Relaxed structures from a DFT study of Mn on Ga's site at the As core of the 30° Shockley partial in GaAs (F-43m)

They can include metastable forms and reference structures, such as a clean host or a free molecule. Learned potentials proposed many of the starting structures, and made any amorphous part.

The defect in the dipole's cell (As288Ga287Mn, charge -3, net moment 5 μB), relaxed in r2SCAN:
576
Lattice="21.4436 -19.6645 0.9696 20.3312 19.6645 -0.8532 0 0 16.0337" pbc="T T T"
As 12.491 9.403 -0.364
Ga 28.727 10.235 -0.279
As 17.186 6.119 -0.192
As 24.151 6.124 -0.153
Ga 19.503 6.933 -0.155
Ga 26.456 6.943 -0.203
As 19.485 9.389 -0.164
As 26.428 9.391 -0.204
Ga 14.823 10.211 -0.237
Ga 21.801 10.207 -0.154
As 14.851 12.674 -0.206
Ga 24.213 3.673 -0.101
As 21.805 12.66 -0.115
Ga 17.182 13.486 -0.13
Ga 24.118 13.482 -0.137
As 24.139 15.932 -0.054
Ga 15.158 0.366 0.042
As 17.241 15.941 -0.042
Ga 19.572 16.775 -0.011
As 12.93 -0.511 0.105
Ga 26.857 -2.857 0.234
Ga 13.005 -2.927 0.302
As 29.294 -6.934 0.401
As 31.64 -3.581 0.394
Ga 10.737 -6.294 0.466
Ga 31.622 -6.065 0.494
As 10.763 -3.897 0.491
As 8.396 -7.003 0.609
Ga 6.112 -2.896 0.754
Ga 33.997 -2.804 0.862
As 6.122 -0.437 0.978
Ga 3.893 0.428 1.01
As 41.186 -0.425 1.107
Ga 38.911 0.413 1.164
As 4.222 2.875 1.227
As 34.158 -0.361 1.281
Ga 6.605 3.648 1.313
As 6.644 6.12 1.392
Ga 34.488 3.752 1.509
As 34.527 6.192 1.539
Ga 8.988 6.92 1.557
Ga 11.326 10.25 1.613
As 11.419 2.768 1.661
As 32.187 3 1.677
As 13.681 6.112 1.71
Ga 29.908 7.001 1.675
As 29.895 9.434 1.698
Ga 13.727 3.641 1.775
As 27.621 6.137 1.792
Ga 16.004 6.932 1.796
As 15.995 9.394 1.78
As 22.962 9.39 1.845
Ga 18.319 10.208 1.837
Ga 25.272 10.209 1.81
As 25.268 12.655 1.847
As 9.566 -0.652 1.891
As 18.43 2.852 1.893
As 25.379 2.858 1.908
Ga 20.736 3.669 1.91
Ga 27.675 3.683 1.85
As 20.678 6.122 1.857
Ga 22.988 6.939 1.852
As 18.334 12.665 1.877
Ga 20.655 13.485 1.9
As 23.219 -0.42 2.044
As 30.04 -0.404 1.954
Ga 18.6 0.401 2.045
Ga 25.515 0.405 2.007
As 20.697 15.939 1.985
Ga 23.014 16.774 1.973
As 16.328 -0.428 2.065
Ga 11.792 0.334 2.062
As 18.724 -16.788 2.214
Ga 21.041 -15.96 2.187
As 21.046 -3.687 2.185
Ga 16.422 -2.879 2.2
Ga 23.354 -2.872 2.189
As 21.108 -13.503 2.257
Ga 16.501 -12.668 2.314
Ga 23.434 -12.689 2.272
As 16.505 -10.221 2.334
As 23.453 -10.23 2.294
Ga 18.815 -9.406 2.291
Ga 25.781 -9.422 2.344
As 18.793 -6.956 2.27
As 25.769 -6.961 2.309
Ga 14.177 -6.179 2.343
Ga 21.103 -6.14 2.255
As 14.15 -3.742 2.295
As 28.049 -3.677 2.283
Ga 30.369 -2.818 2.32
Ga 28.093 -6.134 2.378
Ga 32.166 0.659 2.378
As 30.448 -10.261 2.484
Ga 11.891 -9.465 2.452
As 11.89 -7.044 2.462
As 32.79 -6.934 2.534
Ga 9.585 -3.042 2.457
Ga 7.244 -6.186 2.635
As 7.255 -3.754 2.708
Ga 35.131 -6.15 2.757
As 35.185 -3.691 2.845
Ga 37.541 -2.89 2.943
Ga 7.485 0.332 2.93
As 2.765 -0.427 2.988
Ga 0.505 0.419 3.042
As 37.778 -0.436 3.156
Ga 35.499 0.369 3.251
As 7.809 2.783 3.308
As 35.612 2.858 3.465
Ga 10.193 3.55 3.612
As 10.165 6.053 3.586
Ga 33.381 6.998 3.567
As 12.492 9.4 3.643
Ga 31.082 3.854 3.693
As 31.051 6.267 3.684
Ga 12.488 6.918 3.689
Ga 28.739 10.236 3.724
As 14.936 2.843 3.825
As 28.839 2.867 3.843
As 17.19 6.124 3.817
Ga 26.462 6.955 3.803
As 19.489 9.393 3.843
As 26.434 9.402 3.803
Ga 14.822 10.215 3.773
As 14.843 12.681 3.805
As 21.913 2.853 3.927
Ga 17.246 3.666 3.878
Ga 24.212 3.673 3.906
As 24.157 6.127 3.854
Ga 19.507 6.937 3.854
Ga 21.805 10.212 3.854
As 21.814 12.665 3.891
Ga 17.176 13.487 3.885
Ga 24.129 13.492 3.866
As 24.169 15.941 3.94
Ga 15.132 0.39 4.033
Ga 22.056 0.401 4.04
Ga 28.91 0.386 3.979
As 17.229 15.943 3.98
Ga 19.559 16.774 4.007
As 12.864 -0.445 4.131
As 19.767 -0.418 4.061
As 26.627 -0.418 4.054
As 22.179 -16.785 4.185
Ga 17.576 -15.964 4.237
Ga 24.522 -15.963 4.206
As 17.583 -3.692 4.214
As 24.532 -3.693 4.218
Ga 19.878 -2.87 4.181
As 17.641 -13.506 4.302
As 24.588 -13.504 4.279
Ga 19.954 -12.686 4.27
As 19.969 -10.229 4.294
Ga 22.286 -9.414 4.294
As 15.335 -6.972 4.345
As 22.269 -6.959 4.27
Ga 17.633 -6.141 4.277
Ga 24.588 -6.147 4.296
Ga 12.963 -2.899 4.268
Ga 26.846 -2.863 4.251
Ga 26.933 -12.713 4.357
As 13.05 -10.235 4.447
As 26.956 -10.24 4.362
Ga 15.353 -9.413 4.355
As 29.296 -6.935 4.408
As 31.655 -3.581 4.399
Ga 29.287 -9.413 4.462
Ga 10.723 -6.206 4.456
Ga 31.626 -6.067 4.499
As 10.703 -3.783 4.474
As 8.403 -6.992 4.613
Ga 6.149 -2.87 4.748
Ga 34.035 -2.844 4.857
As 6.266 -0.422 4.935
Ga 32.25 0.655 4.862
Ga 4 0.402 4.96
As 41.136 -0.425 5.151
Ga 38.856 0.412 5.215
As 4.245 2.861 5.223
As 34.37 -0.429 5.28
Ga 6.631 3.61 5.319
As 6.656 6.096 5.391
Ga 34.508 3.757 5.49
As 34.536 6.196 5.55
As 32.225 2.979 5.641
Ga 8.996 6.906 5.558
Ga 11.326 10.249 5.62
As 9.439 -0.584 5.702
As 11.418 2.776 5.696
As 13.684 6.116 5.721
Ga 29.904 7.02 5.715
As 29.893 9.453 5.721
Ga 13.723 3.646 5.795
Ga 27.667 3.692 5.829
As 27.618 6.147 5.802
Ga 16.007 6.935 5.805
As 15.999 9.397 5.787
Ga 18.324 10.209 5.845
Ga 25.276 10.218 5.818
As 30.238 -0.347 5.948
As 18.434 2.856 5.907
As 25.373 2.86 5.917
Ga 20.74 3.67 5.922
As 20.681 6.125 5.865
Ga 22.991 6.942 5.858
As 22.965 9.394 5.853
As 18.343 12.665 5.882
As 25.275 12.664 5.853
Ga 20.665 13.488 5.904
Ga 18.584 0.403 6.043
Ga 25.482 0.406 6.044
As 20.717 15.942 5.986
Ga 23.04 16.78 5.968
As 16.299 -0.419 6.06
As 23.198 -0.422 6.07
Ga 11.616 0.32 6.101
As 18.712 -16.788 6.228
Ga 21.034 -15.961 6.199
As 21.044 -3.689 6.202
Ga 16.403 -2.87 6.203
Ga 23.351 -2.873 6.202
As 21.105 -13.503 6.268
Ga 16.508 -12.667 6.323
Ga 23.431 -12.685 6.282
As 23.455 -10.226 6.302
Ga 18.816 -9.405 6.304
Ga 25.784 -9.415 6.349
As 18.792 -6.955 6.286
As 25.778 -6.953 6.315
Ga 14.161 -6.144 6.344
Ga 21.101 -6.141 6.268
As 14.115 -3.699 6.285
As 28.073 -3.656 6.287
Ga 30.398 -2.781 6.318
As 16.509 -10.221 6.35
Ga 28.103 -6.119 6.382
As 30.451 -10.27 6.487
Ga 11.882 -9.424 6.459
As 11.868 -6.992 6.458
As 32.787 -6.935 6.544
Ga 9.55 -2.863 6.478
Ga 7.248 -6.164 6.639
As 7.262 -3.734 6.715
Ga 35.127 -6.149 6.776
As 35.171 -3.688 6.881
Ga 37.523 -2.879 6.965
As 2.837 -0.421 6.955
Ga 7.623 0.317 7.022
Ga 0.566 0.415 7.025
As 37.695 -0.419 7.214
Ga 35.405 0.446 7.34
As 7.813 2.795 7.343
As 35.597 2.903 7.485
Ga 10.182 3.574 7.633
As 10.167 6.071 7.598
Ga 33.373 7.004 7.574
Ga 31.083 3.738 7.678
As 31.07 6.189 7.681
Ga 12.49 6.928 7.699
As 12.496 9.408 7.651
Ga 28.731 10.262 7.734
As 14.933 2.849 7.838
As 28.811 2.891 7.84
As 17.191 6.128 7.827
Ga 26.459 6.955 7.813
As 26.434 9.406 7.812
Ga 14.828 10.215 7.78
As 14.855 12.678 7.811
Ga 28.996 0.446 7.912
As 21.913 2.854 7.94
Ga 17.242 3.67 7.89
Ga 24.214 3.678 7.917
As 24.154 6.131 7.865
Ga 19.508 6.94 7.863
As 19.491 9.396 7.853
Ga 21.808 10.215 7.862
As 21.817 12.669 7.9
Ga 17.187 13.488 7.888
Ga 24.132 13.498 7.873
As 26.698 -0.406 8.032
Ga 15.108 0.394 8.039
As 17.25 15.943 7.977
As 24.171 15.948 7.951
Ga 19.584 16.775 8.008
As 12.838 -0.426 8.114
As 19.737 -0.417 8.071
Ga 22.029 0.401 8.056
As 22.194 -16.786 8.184
Ga 24.536 -15.966 8.199
As 17.562 -3.686 8.221
As 24.543 -3.686 8.224
Ga 19.862 -2.869 8.189
Ga 17.579 -15.96 8.254
As 17.643 -13.503 8.315
As 24.595 -13.506 8.28
Ga 19.956 -12.685 8.281
Ga 26.938 -12.713 8.349
As 19.974 -10.228 8.303
Ga 22.291 -9.412 8.303
As 15.315 -6.958 8.347
As 22.276 -6.956 8.279
Ga 17.619 -6.136 8.285
Ga 24.595 -6.142 8.303
Ga 12.941 -2.872 8.283
Ga 26.859 -2.855 8.252
As 26.957 -10.241 8.362
Ga 15.342 -9.403 8.36
As 29.293 -6.933 8.413
As 31.64 -3.582 8.41
As 13.032 -10.215 8.456
Ga 29.287 -9.409 8.46
Ga 10.71 -6.155 8.464
Ga 31.622 -6.066 8.508
As 10.673 -3.732 8.473
As 8.4 -6.972 8.62
Ga 6.151 -2.866 8.757
Ga 33.997 -2.805 8.88
As 6.27 -0.412 8.956
Ga 4.005 0.411 8.969
As 41.205 -0.426 9.14
Ga 38.925 0.411 9.191
As 4.243 2.871 9.229
As 34.156 -0.363 9.301
Ga 6.619 3.65 9.317
As 6.651 6.126 9.396
Ga 34.488 3.752 9.526
As 34.529 6.192 9.556
Ga 8.99 6.94 9.555
Ga 11.329 10.257 9.627
As 11.41 2.788 9.707
As 32.188 3.001 9.693
As 13.684 6.123 9.73
Ga 29.909 7.016 9.69
As 29.893 9.454 9.713
As 9.448 -0.55 9.811
Ga 13.713 3.653 9.807
As 27.623 6.146 9.808
Ga 16.007 6.939 9.816
As 16 9.401 9.798
Ga 25.275 10.219 9.826
As 18.426 2.856 9.918
As 25.381 2.861 9.925
Ga 20.734 3.669 9.931
Ga 27.676 3.689 9.867
As 20.678 6.124 9.875
Ga 22.989 6.942 9.869
As 22.965 9.395 9.862
Ga 18.324 10.214 9.854
As 18.344 12.672 9.893
As 25.273 12.665 9.862
Ga 20.667 13.493 9.914
As 30.04 -0.405 9.97
Ga 25.516 0.407 10.024
As 20.721 15.948 10.001
Ga 23.047 16.783 9.981
As 16.266 -0.414 10.077
As 23.22 -0.419 10.061
Ga 11.644 0.33 10.125
Ga 18.556 0.402 10.056
As 18.73 -16.79 10.232
Ga 21.048 -15.963 10.201
As 21.044 -3.686 10.202
Ga 16.383 -2.863 10.215
Ga 23.353 -2.871 10.205
As 21.113 -13.506 10.274
Ga 16.503 -12.666 10.331
Ga 23.438 -12.691 10.287
As 23.456 -10.232 10.31
Ga 18.815 -9.404 10.308
As 18.793 -6.954 10.287
As 25.772 -6.962 10.323
Ga 21.102 -6.139 10.272
As 14.093 -3.692 10.296
As 28.051 -3.677 10.299
Ga 30.37 -2.818 10.336
As 16.506 -10.218 10.351
Ga 25.784 -9.422 10.354
Ga 14.148 -6.133 10.353
Ga 28.095 -6.135 10.393
Ga 32.165 0.66 10.394
As 30.449 -10.247 10.49
Ga 11.868 -9.384 10.472
As 11.84 -6.937 10.485
As 32.793 -6.929 10.549
Ga 9.539 -2.839 10.502
Ga 7.246 -6.168 10.649
As 7.265 -3.739 10.721
Ga 35.134 -6.147 10.773
As 35.188 -3.689 10.862
Ga 37.546 -2.89 10.96
As 2.868 -0.417 10.987
Ga 7.591 0.385 10.992
Ga 0.579 0.413 11.054
As 37.78 -0.437 11.175
Ga 35.501 0.368 11.267
As 7.794 2.844 11.34
As 35.616 2.856 11.479
Ga 10.168 3.632 11.621
As 10.157 6.111 11.589
Ga 33.377 7.011 11.572
Ga 31.082 3.858 11.707
As 31.05 6.272 11.697
Ga 12.49 6.937 11.706
As 12.496 9.415 11.66
Ga 28.741 10.246 11.742
As 14.919 2.844 11.848
As 17.187 6.124 11.836
Ga 26.463 6.959 11.819
As 26.436 9.408 11.819
Ga 14.826 10.224 11.789
As 14.848 12.688 11.822
As 21.912 2.853 11.945
As 28.84 2.868 11.858
Ga 17.229 3.664 11.901
Ga 24.212 3.674 11.923
As 24.158 6.129 11.871
Ga 19.504 6.937 11.871
As 19.489 9.394 11.861
Ga 21.806 10.214 11.87
As 21.818 12.669 11.908
Ga 17.182 13.491 11.9
Ga 24.134 13.495 11.884
Ga 22.045 0.4 12.05
Ga 28.911 0.387 11.994
As 17.237 15.947 11.996
As 24.178 15.949 11.966
Ga 19.571 16.777 12.018
As 19.752 -0.417 12.064
As 26.628 -0.419 12.069
Ga 15.053 0.383 12.06
As 22.194 -16.786 12.197
Ga 24.534 -15.968 12.207
As 17.568 -3.687 12.218
As 24.534 -3.694 12.233
Ga 19.866 -2.868 12.191
As 12.774 -0.408 12.176
Ga 17.58 -15.965 12.252
As 17.645 -13.507 12.317
As 24.596 -13.506 12.292
Ga 19.958 -12.687 12.285
As 19.972 -10.23 12.308
Ga 22.29 -9.415 12.309
As 15.323 -6.957 12.342
As 22.271 -6.96 12.285
Ga 17.625 -6.135 12.287
Ga 24.59 -6.149 12.311
Ga 26.848 -2.864 12.267
Ga 12.935 -2.835 12.298
Ga 26.936 -12.701 12.359
As 13.044 -10.218 12.44
As 26.957 -10.232 12.373
Ga 15.349 -9.4 12.362
As 29.298 -6.932 12.424
As 31.656 -3.58 12.416
Ga 29.29 -9.409 12.475
Ga 10.68 -6.093 12.512
Ga 31.628 -6.065 12.516
As 10.633 -3.634 12.549
As 8.395 -6.979 12.633
Ga 6.171 -2.896 12.767
Ga 34.036 -2.843 12.872
Ga 32.248 0.656 12.877
As 6.358 -0.437 12.955
Ga 4.067 0.412 12.999
As 41.162 -0.423 13.15
Ga 38.874 0.413 13.222
As 4.247 2.874 13.24
As 34.367 -0.428 13.294
Ga 6.608 3.672 13.325
As 6.65 6.139 13.408
Ga 34.509 3.758 13.498
As 34.536 6.196 13.551
Ga 8.995 6.928 13.576
Ga 11.328 10.256 13.639
As 11.35 2.806 13.653
As 32.225 2.981 13.655
As 13.678 6.116 13.738
Ga 29.903 7.016 13.73
As 29.892 9.448 13.736
Ga 13.667 3.641 13.799
Ga 27.667 3.69 13.844
As 27.617 6.144 13.817
Ga 16 6.935 13.823
As 15.997 9.397 13.804
Ga 25.269 10.205 13.836
As 18.429 2.851 13.921
As 25.373 2.858 13.933
Ga 20.735 3.666 13.938
As 20.677 6.121 13.882
Ga 22.987 6.936 13.875
As 22.959 9.387 13.87
Ga 18.322 10.209 13.862
As 25.259 12.649 13.877
As 18.343 12.665 13.899
Ga 20.664 13.488 13.921
As 30.238 -0.347 13.965
As 20.715 15.943 14.004
Ga 23.036 16.781 13.989
As 16.295 -0.423 14.061
As 23.195 -0.424 14.079
Ga 18.576 0.398 14.051
Ga 25.48 0.404 14.057
As 18.719 -16.787 14.242
Ga 21.042 -15.962 14.211
As 21.041 -3.689 14.209
Ga 16.399 -2.872 14.215
Ga 23.349 -2.875 14.214
Mn 11.54 0.359 14.232
As 21.109 -13.504 14.283
Ga 16.508 -12.665 14.333
Ga 23.436 -12.687 14.295
As 23.457 -10.227 14.318
Ga 18.816 -9.404 14.315
As 18.791 -6.955 14.293
As 25.779 -6.953 14.333
Ga 21.101 -6.141 14.28
As 14.113 -3.706 14.287
As 28.074 -3.657 14.304
Ga 30.398 -2.781 14.335
As 16.508 -10.219 14.355
Ga 25.786 -9.416 14.366
As 11.87 -7 14.449
Ga 14.164 -6.147 14.353
Ga 28.105 -6.121 14.401
As 30.45 -10.255 14.508
Ga 11.881 -9.432 14.456
As 32.788 -6.93 14.562
Ga 7.233 -6.202 14.664
Ga 9.518 -2.962 14.686
Ga 35.128 -6.146 14.793
As 7.226 -3.774 14.759
As 35.171 -3.686 14.896
Ga 37.523 -2.877 14.977
As 2.847 -0.418 14.97
Ga 0.569 0.416 15.032
Ga 7.331 0.375 15.08
As 37.696 -0.416 15.217
Ga 35.405 0.449 15.35
As 7.753 2.821 15.343
As 9.499 -0.61 15.41
As 35.596 2.907 15.498
Ga 10.161 3.574 15.605
As 10.15 6.073 15.622
Ga 33.378 6.987 15.578
Ga 31.082 3.734 15.693
As 31.07 6.183 15.696
Ga 12.481 6.921 15.713
As 14.919 2.824 15.836
Ga 28.994 0.444 15.929
As 28.81 2.888 15.856
Ga 17.227 3.659 15.899
As 26.695 -0.408 16.047
As 21.912 2.85 15.954
As 19.745 -0.42 16.078
Ga 22.033 0.397 16.067
As 22.191 -16.786 16.204
Ga 24.529 -15.965 16.219
As 17.572 -3.693 16.226
As 24.54 -3.687 16.239
Ga 19.868 -2.871 16.201
Ga 17.579 -15.958 16.266
As 17.641 -13.5 16.327
As 24.593 -13.505 16.299
Ga 19.956 -12.684 16.295
As 19.972 -10.227 16.317
Ga 22.29 -9.412 16.318
As 22.274 -6.956 16.293
Ga 17.626 -6.142 16.297
Ga 24.594 -6.144 16.319
Ga 26.934 -12.705 16.376
As 13.04 -10.238 16.449
As 26.955 -10.236 16.386
Ga 15.346 -9.414 16.37
As 15.325 -6.969 16.352
Ga 29.287 -9.411 16.486
